Relaxed point defects in CsAlSi3As4 (P2)

Each is one defect in a periodic cell, named by the atoms that it adds and removes. Nearby atoms may have rearranged, and its site needn't be the most stable one. Unless it was free, the lattice is the bulk crystal's, which may come from another functional.

One Al vacancy (Al5As24Cs6Si18, charge +1, atomic moments summing to 1 μB), loosely relaxed in r2SCAN:
53
Lattice="-7.5117 6.4887 0.0058 0.1004 0 -10.5755 -7.5117 -12.9775 0.0058" pbc="T T T"
Si -11.293 -6.356 -9.558
Si -9.415 -3.198 -9.601
Si -7.478 -6.396 -9.378
Si -3.671 -6.399 -9.381
Si -7.419 0.069 -9.362
Si -7.443 -12.905 -9.286
Si -9.338 -9.689 -9.281
As -11.816 -3.926 -9.302
Al -5.626 -3.258 -9.287
Si -1.822 -3.289 -9.304
Si -3.658 0.039 -9.307
Al -5.505 3.24 -9.276
As -9.327 -1.1 -8.452
As -5.57 -7.45 -8.376
As -9.406 -7.41 -8.382
As -7.415 -10.72 -8.267
As -13.024 -7.417 -8.328
As -7.704 -4.278 -8.306
As -1.798 -1.095 -8.306
As -5.566 -0.989 -8.309
As -3.68 -4.359 -8.198
As -3.579 2.117 -8.171
As -7.477 2.167 -8.25
Cs -11.103 -2.908 -5.758
Cs -7.15 -6.442 -5.258
Cs -7.53 0.159 -5.256
Cs -7.604 -12.612 -5.155
Cs -11.322 -8.78 -5.227
Cs -3.7 -2.253 -5.219
As -11.233 -4.467 -2.466
As -9.293 -7.594 -2.255
As -7.328 -4.419 -2.328
As -3.779 -4.365 -2.278
As -13.178 -7.662 -2.174
As -9.357 -0.981 -2.249
As -3.741 2.093 -2.248
As -7.415 2.151 -2.22
As -5.595 -1.124 -2.116
As -1.845 -1.012 -2.141
As -7.291 -10.829 -1.957
As -5.535 -7.734 -1.975
Al -9.31 -3.314 -1.444
Si -11.22 -6.547 -1.348
Si -7.469 -6.494 -1.175
Si -5.59 -3.324 -1.153
Si -11.211 0.047 -1.173
Si -7.477 0.036 -1.173
Al -9.371 3.2 -1.165
Al -9.352 -9.779 -1.125
Si -14.984 -6.502 -1.073
Si -3.724 0.024 -1.125
Si -5.56 3.16 -1.147
Si -12.8 -3.46 -1.035

One Al vacancy (Al5As24Cs6Si18, charge -1), loosely relaxed in r2SCAN:
53
Lattice="-7.5117 6.4887 0.0058 0.1004 0 -10.5755 -7.5117 -12.9775 0.0058" pbc="T T T"
Si -7.397 -12.878 -9.501
Si -9.285 -9.702 -9.488
Si -11.16 -6.386 -9.483
Si -9.312 -3.229 -9.434
Si -7.428 0.073 -9.355
Si -3.632 0.07 -9.404
Al -5.466 3.256 -9.368
Si -9.294 3.247 -9.35
Si -7.39 -6.416 -9.241
Si -3.699 -6.416 -9.223
Al -5.583 -3.28 -9.246
As -7.137 -10.565 -8.902
As -11.471 -4.086 -8.891
As -9.336 -7.544 -8.381
As -13.04 -7.423 -8.424
As -9.288 -1.084 -8.351
As -5.52 -0.962 -8.365
As -1.742 -1.026 -8.417
As -5.545 -7.543 -8.307
As -7.432 2.201 -8.31
As -3.504 2.152 -8.298
As -7.592 -4.292 -8.187
As -3.586 -4.295 -8.194
Cs -7.499 -12.363 -5.454
Cs -11.153 -2.624 -5.434
Cs -11.309 -8.735 -5.332
Cs -7.505 0.175 -5.273
Cs -7.184 -6.45 -5.221
Cs -3.718 -2.299 -5.246
As -3.833 2.059 -2.393
As -13.142 -7.653 -2.28
As -9.327 -7.502 -2.26
As -7.416 -4.442 -2.259
As -1.908 -1.069 -2.274
As -7.47 2.117 -2.251
As -3.869 -4.464 -2.23
As -9.429 -1.016 -2.174
As -7.33 -10.831 -2.141
As -11.455 -4.338 -2.145
As -5.66 -1.168 -2.147
As -5.627 -7.894 -1.719
Al -9.409 -9.797 -1.34
Si -11.253 -6.505 -1.288
Al -9.377 -3.331 -1.278
Si 0 -0.023 -1.3
Al -1.92 -3.32 -1.223
Si -7.523 0.013 -1.172
Si -3.763 0.003 -1.233
Si -5.596 3.166 -1.247
Si -7.493 -6.5 -1.059
Si -5.652 -3.347 -1.124
Si -3.778 -6.515 -1.03
Si -13.126 -3.552 -0.456

One Al vacancy (Al5As24Cs6Si18, charge -3), loosely relaxed in r2SCAN:
53
Lattice="-7.5117 6.4887 0.0058 0.1004 0 -10.5755 -7.5117 -12.9775 0.0058" pbc="T T T"
Si -7.394 -12.833 -9.368
Si -9.217 -9.847 -9.352
Si -3.743 -6.478 -9.353
Si -11.116 -6.41 -9.351
Si -1.815 -3.281 -9.379
Si -7.467 0.043 -9.38
Si -3.643 0.05 -9.374
Al -5.509 3.233 -9.351
Si -7.347 -6.464 -9.335
Si -9.368 -3.351 -9.345
Al -5.53 -3.302 -9.341
As -7.271 -10.729 -8.447
As -9.259 -7.636 -8.417
As -5.538 -7.633 -8.445
As -13.04 -7.479 -8.386
As -11.238 -4.342 -8.361
As -9.341 -1.122 -8.416
As -1.758 -1.097 -8.421
As -5.555 -1.005 -8.408
As -3.594 -4.377 -8.279
As -7.481 -4.317 -8.295
As -3.596 2.127 -8.274
As -7.473 2.173 -8.326
Cs -7.445 -12.596 -5.35
Cs -11.33 -2.493 -5.355
Cs -11.179 -8.649 -5.327
Cs -7.333 -6.395 -5.319
Cs -3.71 -2.255 -5.319
Cs -7.571 0.124 -5.306
As -11.384 -4.366 -2.263
As -3.813 -4.372 -2.318
As -7.468 -4.332 -2.281
As -3.812 2.123 -2.323
As -7.473 2.157 -2.281
As -7.368 -10.786 -2.219
As -13.137 -7.583 -2.174
As -9.348 -7.518 -2.183
As -5.649 -1.104 -2.172
As -9.43 -1.024 -2.187
As -1.869 -1 -2.226
As -5.628 -7.678 -2.131
Si -7.498 -12.886 -1.194
Al -9.359 -9.804 -1.214
Si -7.45 -6.45 -1.177
Si -3.814 -6.46 -1.186
Si -11.231 -6.441 -1.184
Al -9.439 -3.323 -1.212
Si -5.623 -3.309 -1.213
Al -1.909 -3.263 -1.239
Si -7.539 0.044 -1.202
Si -3.754 0.042 -1.21
Si -5.617 3.198 -1.22
Si -13.093 -3.322 -0.711

One Al vacancy (Al5As24Cs6Si18, charge +2, atomic moments summing to 0.5 μB), loosely relaxed in r2SCAN:
53
Lattice="-7.5117 6.4887 0.0058 0.1004 0 -10.5755 -7.5117 -12.9775 0.0058" pbc="T T T"
Si -11.329 -6.378 -9.602
Si -9.424 -3.161 -9.528
Si -7.487 -6.368 -9.395
As -12.154 -3.924 -9.428
Si -9.182 -9.656 -9.349
Si -14.906 -6.461 -9.325
Si -3.677 -6.368 -9.341
Si -7.382 0.086 -9.308
Si -3.592 0.064 -9.305
Si -9.282 3.197 -9.264
Al -5.416 3.191 -9.266
Al -5.541 -3.205 -9.242
As -7.153 -10.74 -8.351
As -9.4 -7.388 -8.397
As -5.594 -7.422 -8.389
As -7.679 -4.232 -8.353
As -9.334 -1.076 -8.401
As -12.999 -7.459 -8.341
As -1.751 -1.087 -8.294
As -5.502 -0.94 -8.272
As -3.4 2.148 -8.187
As -7.418 2.175 -8.198
As -3.633 -4.339 -8.132
Cs -11.306 -2.873 -5.756
Cs -7.178 -6.271 -5.262
Cs -7.555 -12.702 -5.216
Cs -11.276 -8.818 -5.236
Cs -3.698 -2.204 -5.189
Cs -7.613 0.142 -5.199
As -11.293 -4.483 -2.526
As -9.303 -7.575 -2.278
As -3.754 2.069 -2.252
As -13.18 -7.705 -2.196
As -7.375 -4.388 -2.224
As -3.798 -4.376 -2.246
As -7.425 2.117 -2.181
As -7.357 -10.879 -2.09
As -5.607 -1.133 -2.084
As -9.378 -1.02 -2.113
As -1.858 -1.049 -2.129
As -5.555 -7.711 -2.027
Si -11.248 -6.553 -1.387
Al -9.427 -3.375 -1.417
Al -9.352 -9.783 -1.189
Si -7.48 -6.507 -1.183
Si -12.918 -3.462 -1.169
Si -3.736 -6.444 -1.136
Si -5.592 -3.318 -1.11
Si -7.475 0.013 -1.113
Si -3.724 0.01 -1.117
Si -5.558 3.131 -1.138
Al -9.375 3.175 -1.132
Si -7.469 6.449 -1.124

One Al vacancy (Al5As24Cs6Si18, charge -2, atomic moments summing to 0.4 μB), loosely relaxed in r2SCAN:
53
Lattice="-7.5117 6.4887 0.0058 0.1004 0 -10.5755 -7.5117 -12.9775 0.0058" pbc="T T T"
Si -7.403 -12.879 -9.436
Si -9.267 -9.776 -9.416
Si -11.141 -6.417 -9.419
Si -9.323 -3.291 -9.394
Si -3.646 0.049 -9.391
Si -7.448 0.056 -9.368
Si -9.311 3.224 -9.36
Al -5.487 3.248 -9.362
Si -3.725 -6.451 -9.309
Si -7.359 -6.44 -9.3
Al -5.564 -3.287 -9.292
As -7.213 -10.67 -8.694
As -11.381 -4.205 -8.703
As -9.283 -7.584 -8.397
As -5.537 -7.6 -8.389
As -13.044 -7.457 -8.392
As -9.32 -1.101 -8.395
As -1.763 -1.067 -8.415
As -5.544 -0.982 -8.376
As -3.561 2.125 -8.282
As -7.449 2.184 -8.32
As -7.53 -4.316 -8.224
As -3.595 -4.344 -8.247
Cs -7.515 -12.392 -5.411
Cs -11.177 -2.636 -5.39
Cs -11.258 -8.683 -5.321
Cs -3.722 -2.275 -5.278
Cs -7.524 0.169 -5.286
Cs -7.144 -6.476 -5.24
As -3.822 2.09 -2.364
As -7.445 -4.376 -2.293
As -3.842 -4.396 -2.29
As -1.899 -1.041 -2.271
As -7.478 2.142 -2.263
As -13.15 -7.615 -2.222
As -9.337 -7.508 -2.25
As -9.422 -1.01 -2.199
As -7.349 -10.807 -2.131
As -11.428 -4.34 -2.131
As -5.655 -1.133 -2.149
As -5.623 -7.768 -1.921
Al -9.397 -9.786 -1.275
Si -11.236 -6.489 -1.236
Al -9.389 -3.309 -1.244
Si -5.642 -3.33 -1.171
Al -1.921 -3.286 -1.232
Si -7.535 0.035 -1.188
Si -3.753 0.023 -1.225
Si -0.013 0.023 -1.248
Si -5.606 3.181 -1.239
Si -7.476 -6.464 -1.137
Si -3.789 -6.47 -1.13
Si -13.12 -3.427 -0.484

One Si vacancy (Al6As24Cs6Si17, charge +2), loosely relaxed in r2SCAN:
53
Lattice="-7.5117 6.4887 0.0058 0.1004 0 -10.5755 -7.5117 -12.9775 0.0058" pbc="T T T"
Si -7.396 -6.791 -9.592
Si -11.123 -6.474 -9.397
Al -5.382 -3.225 -9.408
Si -11.132 -0.026 -9.423
Si -9.258 -9.881 -9.33
Si -14.878 -6.484 -9.309
As -8.899 -3.436 -9.34
Al -12.952 -3.34 -9.328
Si -7.386 0.041 -9.329
Si -3.606 0.001 -9.305
Si -9.299 3.155 -9.281
Al -5.491 3.188 -9.262
As -9.246 -7.605 -8.403
As -5.545 -7.464 -8.381
As -9.243 -1.156 -8.367
As -12.973 -7.49 -8.296
As -1.74 -1.134 -8.317
As -5.524 -1.046 -8.282
As -7.393 -10.846 -8.238
As -3.632 -4.475 -8.2
As -10.916 -4.395 -8.249
As -7.459 2.127 -8.194
As -3.561 2.081 -8.173
Cs -7.65 -5.697 -5.655
Cs -11.353 -2.218 -5.265
Cs -7.402 -12.823 -5.207
Cs -11.175 -8.856 -5.224
Cs -3.521 -2.288 -5.213
Cs -7.365 0.159 -5.19
As -11.296 -4.383 -2.275
As -3.79 -4.379 -2.27
As -7.473 -4.348 -2.338
As -7.434 -10.87 -2.2
As -9.406 -7.56 -2.222
As -5.6 -7.635 -2.217
As -9.353 -1.035 -2.161
As -7.447 2.14 -2.196
As -3.823 2.066 -2.241
As -13.137 -7.641 -2.134
As -5.609 -1.135 -2.109
As -1.854 -1.037 -2.12
Si -7.499 -6.476 -1.352
Al -9.397 -9.816 -1.195
Si -11.262 -6.481 -1.201
Si -3.747 -6.477 -1.224
Si -5.652 -3.36 -1.241
Si -13.103 -3.311 -1.185
Al -9.384 -3.298 -1.208
Si -14.983 -6.483 -1.117
Si -7.478 0.033 -1.138
Si -3.733 -0.001 -1.118
Al -9.39 3.187 -1.142
Si -5.601 3.164 -1.122

One Si vacancy (Al6As24Cs6Si17, charge -2), relaxed in r2SCAN:
53
Lattice="-7.5117 6.4887 0.0058 0.1004 0 -10.5755 -7.5117 -12.9775 0.0058" pbc="T T T"
Al -9.272 -3.321 -10.514
Si -7.413 -12.932 -9.401
Si -9.276 -9.773 -9.384
Si -11.152 -6.437 -9.39
Si -7.374 -6.442 -9.361
Si -11.137 0.028 -9.385
Si -7.455 0.04 -9.413
Si -3.676 0.037 -9.404
Si -9.318 3.159 -9.388
Al -5.537 3.216 -9.388
Al -13.027 -3.288 -9.337
Al -5.509 -3.326 -9.322
As -9.285 -1.314 -8.72
As -10.928 -4.273 -8.617
As -7.624 -4.255 -8.595
As -1.793 -1.118 -8.451
As -9.276 -7.596 -8.382
As -13.044 -7.502 -8.386
As -5.555 -1.007 -8.388
As -7.468 -10.838 -8.291
As -5.506 -7.51 -8.335
As -3.6 2.127 -8.323
As -7.464 2.152 -8.318
As -3.573 -4.396 -8.228
Cs -7.495 -12.898 -5.319
Cs -11.121 -8.794 -5.322
Cs -7.315 -5.929 -5.274
Cs -11.188 -2.595 -5.347
Cs -3.748 -2.201 -5.323
Cs -7.811 0.05 -5.342
As -3.854 -4.395 -2.393
As -7.422 -10.832 -2.326
As -7.479 2.144 -2.34
As -3.806 2.122 -2.325
As -13.127 -7.573 -2.228
As -5.632 -7.588 -2.227
As -9.371 -7.484 -2.242
As -5.649 -1.129 -2.211
As -1.887 -1.017 -2.211
As -11.084 -4.207 -1.962
As -9.395 -1.242 -1.973
As -7.696 -4.202 -1.913
Al -9.368 -9.751 -1.261
Al -1.931 -3.316 -1.276
Si -5.637 3.201 -1.261
Si -7.491 -12.93 -1.229
Si -3.744 -6.463 -1.227
Si -11.252 -6.424 -1.202
Si -7.485 -6.44 -1.177
Si -13.124 -3.278 -1.193
Si -5.616 -3.32 -1.191
Si -7.537 0.034 -1.231
Si -3.788 0.03 -1.229

One Si vacancy (Al6As24Cs6Si17, charge -4), loosely relaxed in r2SCAN:
53
Lattice="-7.5117 6.4887 0.0058 0.1004 0 -10.5755 -7.5117 -12.9775 0.0058" pbc="T T T"
Si -7.435 -6.454 -9.383
Si -3.647 -6.398 -9.43
Si -9.328 -3.299 -9.379
Al -5.539 -3.285 -9.359
Si -1.793 -3.192 -9.352
Si -7.432 0.056 -9.396
Si -11.281 -6.493 -9.343
Si -3.548 -0.067 -9.345
Al -5.464 3.318 -9.289
Si -9.145 -9.828 -9.186
Al -5.71 -9.832 -9.236
As -9.352 -7.543 -8.454
As -5.504 -7.478 -8.464
As -9.321 -1.09 -8.43
As -1.674 -1.056 -8.416
As -5.562 -1.014 -8.416
As -11.154 -4.354 -8.32
As -3.584 -4.354 -8.301
As -7.486 -4.336 -8.3
As -3.586 2.055 -8.329
As -7.462 2.172 -8.35
As -13.029 -7.496 -8.246
As -7.466 -10.397 -7.706
Cs -10.961 -8.967 -5.372
Cs -7.525 -6.583 -5.364
Cs -14.872 -6.47 -5.379
Cs -3.604 -2.128 -5.426
Cs -11.57 -2.476 -5.343
Cs -7.506 0.18 -5.328
As -7.47 -10.8 -2.446
As -3.805 -4.339 -2.352
As -13.131 -7.616 -2.28
As -7.483 -4.353 -2.324
As -1.844 -0.989 -2.277
As -7.432 2.164 -2.268
As -11.382 -4.366 -2.234
As -5.624 -1.104 -2.206
As -9.394 -1.013 -2.239
As -3.77 2.119 -2.209
As -5.639 -7.617 -2.145
As -9.413 -7.543 -2.135
Si -5.751 -9.832 -1.163
Si -11.336 -6.492 -1.168
Si -7.522 -6.446 -1.197
Si -3.754 -6.422 -1.234
Al -9.421 -3.286 -1.238
Si -5.639 -3.304 -1.244
Al -1.876 -3.22 -1.232
Si -7.5 0.049 -1.215
Si -3.708 -0.013 -1.174
Si -5.591 3.237 -1.174
Al -9.286 -9.838 -1.11
Si -7.46 -12.865 -1.035

One Si vacancy (Al6As24Cs6Si17, charge +1, atomic moments summing to 0.4 μB), loosely relaxed in r2SCAN:
53
Lattice="-7.5117 6.4887 0.0058 0.1004 0 -10.5755 -7.5117 -12.9775 0.0058" pbc="T T T"
Si -7.38 -6.563 -9.521
Si -11.081 -6.487 -9.379
Al -5.535 -3.285 -9.395
Si -11.153 -0.006 -9.387
Si -9.236 -9.866 -9.332
Si -14.872 -6.48 -9.318
As -8.833 -3.397 -9.303
Al -12.921 -3.322 -9.318
Si -3.625 -0.009 -9.307
Si -7.4 0.064 -9.32
Si -9.324 3.166 -9.29
Al -5.486 3.198 -9.267
As -9.224 -7.628 -8.404
As -5.528 -7.508 -8.379
As -9.261 -1.111 -8.367
As -12.963 -7.488 -8.303
As -10.877 -4.401 -8.261
As -5.556 -1.064 -8.299
As -1.744 -1.132 -8.327
As -7.373 -10.859 -8.244
As -3.677 -4.431 -8.218
As -3.555 2.078 -8.192
As -7.467 2.157 -8.204
Cs -7.62 -5.635 -5.729
Cs -11.378 -2.254 -5.273
Cs -7.405 -12.844 -5.223
Cs -11.123 -8.84 -5.25
Cs -3.557 -2.272 -5.219
Cs -7.427 0.147 -5.199
As -7.482 -4.392 -2.363
As -3.801 -4.395 -2.262
As -7.418 -10.875 -2.222
As -5.597 -7.651 -2.22
As -9.392 -7.577 -2.236
As -11.273 -4.391 -2.249
As -7.449 2.13 -2.202
As -3.818 2.058 -2.244
As -13.119 -7.643 -2.133
As -5.622 -1.151 -2.107
As -9.361 -1.045 -2.14
As -1.853 -1.044 -2.124
Si -7.491 -6.512 -1.308
Al -9.381 -9.827 -1.197
Si -11.234 -6.497 -1.188
Si -3.76 -6.492 -1.197
Si -5.683 -3.385 -1.248
Si -13.091 -3.325 -1.174
Al -9.349 -3.315 -1.182
Al -9.398 3.178 -1.15
Si -14.974 -6.484 -1.128
Si -7.485 0.027 -1.132
Si -3.743 -0.014 -1.123
Si -5.6 3.158 -1.13

One Si vacancy (Al6As24Cs6Si17, charge -1, atomic moments summing to 0.5 μB), loosely relaxed in r2SCAN:
53
Lattice="-7.5117 6.4887 0.0058 0.1004 0 -10.5755 -7.5117 -12.9775 0.0058" pbc="T T T"
Al -9.299 -3.317 -10.534
Si -7.405 -12.937 -9.401
Si -9.268 -9.781 -9.388
Si -11.152 -6.458 -9.395
Si -7.396 -6.466 -9.38
Si -11.156 0.03 -9.394
Si -3.662 0.036 -9.409
Si -7.428 0.055 -9.42
Si -9.324 3.155 -9.386
Al -5.528 3.213 -9.388
Al -13.035 -3.281 -9.336
Al -5.498 -3.319 -9.332
As -9.277 -1.293 -8.736
As -10.926 -4.287 -8.607
As -7.628 -4.266 -8.608
As -9.281 -7.604 -8.379
As -13.041 -7.501 -8.374
As -1.785 -1.12 -8.45
As -5.541 -1.006 -8.392
As -7.464 -10.843 -8.282
As -5.521 -7.493 -8.331
As -3.592 2.124 -8.323
As -7.462 2.157 -8.312
As -3.573 -4.412 -8.212
Cs -7.507 -12.916 -5.316
Cs -11.131 -8.816 -5.322
Cs -7.342 -5.925 -5.268
Cs -11.24 -2.6 -5.33
Cs -3.729 -2.173 -5.323
Cs -7.786 0.062 -5.344
As -3.847 -4.406 -2.404
As -7.421 -10.835 -2.335
As -9.379 -7.484 -2.253
As -3.8 2.121 -2.334
As -7.476 2.15 -2.344
As -13.13 -7.57 -2.228
As -5.637 -7.582 -2.228
As -5.637 -1.122 -2.211
As -1.881 -1.018 -2.213
As -9.389 -1.221 -1.969
As -11.09 -4.204 -1.938
As -7.694 -4.193 -1.897
Al -9.366 -9.756 -1.265
Al -1.93 -3.315 -1.273
Si -5.625 3.198 -1.26
Si -7.49 -12.929 -1.225
Si -7.502 -6.452 -1.182
Si -3.759 -6.458 -1.219
Si -11.253 -6.442 -1.195
Si -13.144 -3.271 -1.187
Si -5.605 -3.312 -1.194
Si -7.513 0.048 -1.225
Si -3.774 0.035 -1.229

One Si vacancy (Al6As24Cs6Si17, charge -3, atomic moments summing to 0.5 μB), relaxed in r2SCAN:
53
Lattice="-7.5117 6.4887 0.0058 0.1004 0 -10.5755 -7.5117 -12.9775 0.0058" pbc="T T T"
Si -7.412 -6.467 -9.382
Si -3.645 -6.429 -9.399
Si -9.293 -3.298 -9.372
Si -7.443 0.088 -9.391
Si -9.205 -9.863 -9.305
Si -11.226 -6.52 -9.34
Al -13.113 -3.353 -9.308
Al -5.524 -3.265 -9.343
Si -1.816 -3.174 -9.337
Si -3.6 -0.024 -9.344
Al -5.51 3.362 -9.324
As -9.277 -7.613 -8.425
As -5.51 -7.509 -8.423
As -9.303 -1.092 -8.413
As -5.581 -0.983 -8.405
As -13.052 -7.414 -8.288
As -11.097 -4.382 -8.306
As -3.592 -4.366 -8.284
As -7.46 -4.346 -8.296
As -1.824 -1.073 -8.302
As -3.624 2.114 -8.331
As -7.471 2.211 -8.339
As -7.451 -10.606 -7.962
Cs -11.09 -8.873 -5.353
Cs -14.954 -6.482 -5.319
Cs -7.493 -6.459 -5.304
Cs -11.445 -2.455 -5.3
Cs -3.746 -2.206 -5.343
Cs -7.515 0.233 -5.317
As -7.44 -10.831 -2.439
As -13.12 -7.605 -2.274
As -7.459 -4.353 -2.296
As -3.798 -4.354 -2.309
As -1.858 -0.99 -2.284
As -3.79 2.106 -2.254
As -7.449 2.176 -2.257
As -5.622 -7.615 -2.16
As -9.387 -7.535 -2.168
As -11.333 -4.384 -2.244
As -5.633 -1.1 -2.188
As -9.391 -1.012 -2.228
Al -9.302 -9.839 -1.205
Si -5.701 -9.833 -1.209
Si -11.298 -6.505 -1.173
Si -7.502 -6.459 -1.198
Si -3.75 -6.442 -1.208
Al -9.397 -3.282 -1.229
Si -5.626 -3.297 -1.218
Al -1.883 -3.204 -1.216
Si -3.715 -0.005 -1.181
Si -7.507 0.059 -1.205
Si -5.589 3.239 -1.199
Si -7.461 -12.898 -1.039

One As vacancy (Al6As23Cs6Si18, charge +1), loosely relaxed in r2SCAN:
53
Lattice="-7.5117 6.4887 0.0058 0.1004 0 -10.5755 -7.5117 -12.9775 0.0058" pbc="T T T"
Si -11.141 -6.151 -9.468
Si -9.484 -3.467 -9.482
Al -12.957 -3.341 -9.474
Si -7.422 -12.902 -9.358
Si -7.412 -6.493 -9.394
Si -11.151 0.036 -9.372
Si -7.421 0.019 -9.354
Si -9.311 -9.706 -9.339
Al -5.565 -3.281 -9.304
Si -3.643 0.056 -9.335
Si -9.326 3.19 -9.313
Al -5.487 3.259 -9.286
As -5.487 -7.573 -8.397
As -9.361 -7.456 -8.398
As -12.96 -7.325 -8.372
As -9.347 -1.224 -8.423
As -1.771 -1.09 -8.35
As -7.392 -10.763 -8.292
As -7.606 -4.368 -8.333
As -5.533 -1.007 -8.33
As -3.632 -4.399 -8.21
As -3.559 2.144 -8.207
As -7.477 2.153 -8.249
Cs -11.149 -2.304 -5.387
Cs -7.495 -12.799 -5.267
Cs -7.366 -6.353 -5.293
Cs -3.679 -2.277 -5.253
Cs -11.25 -8.782 -5.248
Cs -7.46 0.164 -5.247
As -11.328 -4.422 -2.529
As -7.437 -4.367 -2.262
As -3.82 -4.367 -2.288
As -3.822 2.112 -2.265
As -7.477 -10.833 -2.249
As -5.596 -7.611 -2.194
As -9.376 -7.512 -2.215
As -9.39 -1.014 -2.178
As -1.887 -1.015 -2.163
As -7.46 2.152 -2.213
As -13.159 -7.609 -2.149
As -5.627 -1.123 -2.137
Al -9.46 -3.34 -1.354
Si -11.265 -6.417 -1.272
Si -13.052 -3.355 -1.328
Si -7.51 -12.935 -1.166
Al -9.411 -9.758 -1.198
Si -7.484 -6.483 -1.204
Si -3.754 -6.446 -1.189
Si -5.625 -3.316 -1.165
Al -1.903 -3.284 -1.179
Si -7.498 0.028 -1.162
Si -3.762 0.035 -1.152
Si -5.614 3.192 -1.147

One As vacancy (Al6As23Cs6Si18, charge +3), relaxed in r2SCAN:
53
Lattice="-7.5117 6.4887 0.0058 0.1004 0 -10.5755 -7.5117 -12.9775 0.0058" pbc="T T T"
Si -6.901 0.403 -9.573
Si -4.151 -6.046 -9.546
Si -9.253 3.209 -9.489
Si -14.889 -6.445 -9.379
Si -9.329 -3.732 -9.355
Al -5.521 -3.306 -9.401
Si -3.559 0.015 -9.415
Al -5.468 3.126 -9.391
Si -9.262 -9.827 -9.337
Si -11.192 -6.55 -9.346
Si -7.492 -6.477 -9.334
Al -13.01 -3.27 -9.325
As -1.723 -1.138 -8.427
As -5.472 -1.009 -8.381
As -13.076 -7.588 -8.338
As -9.321 -7.638 -8.335
As -5.55 -7.442 -8.317
As -3.564 2.059 -8.258
As -7.424 -10.834 -8.24
As -3.454 -4.355 -8.207
As -7.427 -4.328 -8.212
As -7.537 2.123 -8.228
As -11.148 -4.461 -8.145
Cs -7.434 -12.86 -5.26
Cs -11.24 -8.85 -5.26
Cs -3.622 -2.084 -5.301
Cs -7.601 -0.046 -5.314
Cs -7.642 -6.286 -5.196
Cs -11.624 -2.464 -5.179
As -3.821 -4.321 -2.433
As -7.418 2.206 -2.435
As -7.424 -10.803 -2.273
As -3.775 2.123 -2.309
As -13.122 -7.587 -2.175
As -5.685 -7.581 -2.165
As -11.315 -4.366 -2.214
As -7.478 -4.315 -2.202
As -5.598 -1.096 -2.214
As -1.827 -0.975 -2.223
As -9.405 -7.498 -2.139
As -9.4 -0.972 -1.987
Al -9.371 3.214 -1.356
Si -3.85 -6.346 -1.274
Si -5.59 -3.283 -1.256
Si -7.421 0.155 -1.299
Si -5.607 3.182 -1.258
Si -7.46 -12.908 -1.192
Al -9.373 -9.778 -1.201
Si -13.128 -3.276 -1.166
Al -9.412 -3.265 -1.161
Si -3.719 0.043 -1.228
Si -11.284 -6.465 -1.149
Si -7.533 -6.434 -1.149

One As vacancy (Al6As23Cs6Si18, charge -1), loosely relaxed in r2SCAN:
53
Lattice="-7.5117 6.4887 0.0058 0.1004 0 -10.5755 -7.5117 -12.9775 0.0058" pbc="T T T"
Al -5.526 -8.955 -9.358
Si -7.345 -6.825 -9.415
Si -11.254 -6.309 -9.358
Al -5.498 -3.436 -9.352
Si -11.197 -0.361 -9.409
Si -7.356 -0.018 -9.386
Si -3.641 0.001 -9.353
Si -7.419 -12.808 -9.324
Si -9.381 -9.75 -9.316
Si -9.205 -3.431 -9.347
Si -9.331 3.088 -9.325
Al -5.531 3.233 -9.323
As -9.419 -7.533 -8.405
As -13.079 -7.44 -8.352
As -9.165 -1.211 -8.416
As -5.497 -1.12 -8.399
As -1.776 -1.118 -8.37
As -7.39 -10.586 -8.337
As -7.381 -4.613 -8.347
As -3.625 -4.646 -8.303
As -11.226 -4.159 -8.334
As -7.447 2.101 -8.288
As -3.632 2.08 -8.225
Cs -3.648 -2.439 -5.359
Cs -7.503 -12.623 -5.287
Cs -11.292 -8.774 -5.297
Cs -7.587 -6.394 -5.306
Cs -11.148 -2.257 -5.309
Cs -7.384 0.127 -5.291
As -5.621 -7.54 -2.335
As -7.451 -4.353 -2.31
As -3.772 -4.375 -2.313
As -11.361 -4.295 -2.252
As -3.825 2.117 -2.295
As -7.449 2.155 -2.253
As -7.451 -10.747 -2.189
As -13.171 -7.556 -2.158
As -9.454 -7.474 -2.202
As -5.594 -1.145 -2.192
As -9.338 -1.038 -2.216
As -1.856 -0.991 -2.16
Al -9.447 -9.733 -1.18
Si -5.62 -9.615 -1.167
Si -7.503 -6.469 -1.224
Si -11.314 -6.388 -1.171
Al -9.361 -3.301 -1.204
Si -5.605 -3.344 -1.216
Si -11.24 0.004 -1.221
Si -7.458 0.024 -1.202
Si -3.76 0.032 -1.177
Al -9.394 3.207 -1.185
Si -5.617 3.216 -1.188
Si -7.502 -12.872 -1.14

One As vacancy (Al6As23Cs6Si18, charge -3), loosely relaxed in r2SCAN:
53
Lattice="-7.5117 6.4887 0.0058 0.1004 0 -10.5755 -7.5117 -12.9775 0.0058" pbc="T T T"
Al -9.28 -3.484 -10.261
Si -11.077 -0.07 -9.457
Si -7.52 -0.054 -9.537
Si -3.691 -0.03 -9.464
Si -9.328 3.101 -9.476
Si -9.288 -9.838 -9.395
Al -5.559 3.139 -9.449
Si -7.403 6.473 -9.419
Si -11.182 -6.543 -9.326
Si -7.333 -6.527 -9.331
Al -12.999 -3.354 -9.273
Al -5.507 -3.364 -9.341
Si -9.276 -1.417 -8.807
As -7.552 -4.373 -8.499
As -1.797 -1.179 -8.528
As -5.587 -1.029 -8.464
As -9.259 -7.675 -8.381
As -13.088 -7.624 -8.379
As -10.989 -4.439 -8.436
As -7.482 2.072 -8.43
As -3.624 2.055 -8.37
As -7.484 -10.904 -8.304
As -5.456 -7.566 -8.334
As -3.563 -4.463 -8.308
Cs -7.768 0.055 -5.473
Cs -3.772 -2.26 -5.413
Cs -11.132 -8.819 -5.345
Cs -11.156 -2.557 -5.29
Cs 0.012 0.028 -5.336
Cs -7.322 -5.932 -5.205
As -3.923 -4.383 -2.436
As -3.78 2.109 -2.363
As -7.451 2.192 -2.436
As -7.391 -10.84 -2.314
As -5.666 -1.132 -2.272
As -9.405 -1.035 -2.338
As -1.879 -1.026 -2.269
As -13.091 -7.556 -2.221
As -5.638 -7.629 -2.215
As -9.369 -7.48 -2.213
As -11.03 -4.189 -1.814
As -7.741 -4.202 -1.834
Al -1.943 -3.34 -1.368
Si -7.571 0.06 -1.36
Al -9.357 -9.766 -1.272
Si -11.236 0.02 -1.299
Si -3.791 0.005 -1.289
Si -5.617 3.2 -1.317
Si -7.489 -12.951 -1.248
Si -5.646 -3.3 -1.204
Si -7.47 -6.454 -1.144
Si -11.236 -6.435 -1.135
Si -13.11 -3.297 -1.131
